Relaxed surfaces of Sc2FeGe2 (C2/m)

Miller indices refer to the conventional cell with roughly a = 10.1 Å, b = 4.0 Å, c = 9.6 Å, beta = 118.0°. A slab's termination, or an adsorbate's site, needn't be the most stable one. Unless it was free, the lattice is the bulk crystal's, which may come from another functional.

A (20-1) slab (12 Fe, 24 Ge and 24 Sc atoms), relaxed in r2SCAN:
60
Lattice="8.096 0 0 -2.0654 8.554 0 0 0 28.2244" pbc="T T F"
Ge -0.015 3.734 7.558
Ge 4.033 3.734 7.558
Sc 2 5.729 7.632
Sc 6.048 5.729 7.632
Sc -0.01 1 7.889
Sc 4.038 1 7.889
Ge -0.039 7.561 8.237
Ge 4.009 7.561 8.237
Fe 1.994 3.082 8.652
Fe 6.042 3.082 8.652
Fe 0.01 5.399 9.412
Fe 4.058 5.399 9.412
Ge 2.015 0.963 9.926
Ge 6.063 0.963 9.926
Ge 2.017 4.792 10.449
Ge 6.065 4.792 10.449
Sc 1.982 7.55 10.415
Sc 6.03 7.55 10.415
Sc -0.008 2.728 10.674
Sc 4.04 2.728 10.674
Sc -0.045 5.52 12.481
Sc 4.003 5.52 12.481
Ge 1.988 3.437 12.701
Ge 6.036 3.437 12.701
Sc 2.032 0.669 12.808
Sc 6.08 0.669 12.808
Ge 1.988 7.239 13.295
Ge 6.036 7.239 13.295
Fe -0.054 2.823 13.71
Fe 3.994 2.823 13.71
Fe 2.048 5.097 14.514
Fe 6.096 5.097 14.514
Ge 0.006 0.681 14.929
Ge 4.054 0.681 14.929
Sc -0.038 7.252 15.416
Sc 4.01 7.252 15.416
Ge 0.007 4.484 15.523
Ge 4.055 4.484 15.523
Sc 2.039 2.4 15.743
Sc 6.087 2.4 15.743
Sc 2.002 5.192 17.55
Sc 6.05 5.192 17.55
Sc 0.012 0.37 17.81
Sc 4.06 0.37 17.81
Ge -0.023 3.129 17.776
Ge 4.025 3.129 17.776
Ge -0.021 6.958 18.298
Ge 4.027 6.958 18.298
Fe 1.984 2.522 18.813
Fe 6.032 2.522 18.813
Fe 0 4.838 19.572
Fe 4.048 4.838 19.572
Ge 2.033 0.359 19.988
Ge 6.081 0.359 19.988
Sc 2.005 6.92 20.336
Sc 6.053 6.92 20.336
Sc -0.006 2.191 20.593
Sc 4.042 2.191 20.593
Ge 2.009 4.186 20.666
Ge 6.057 4.186 20.666
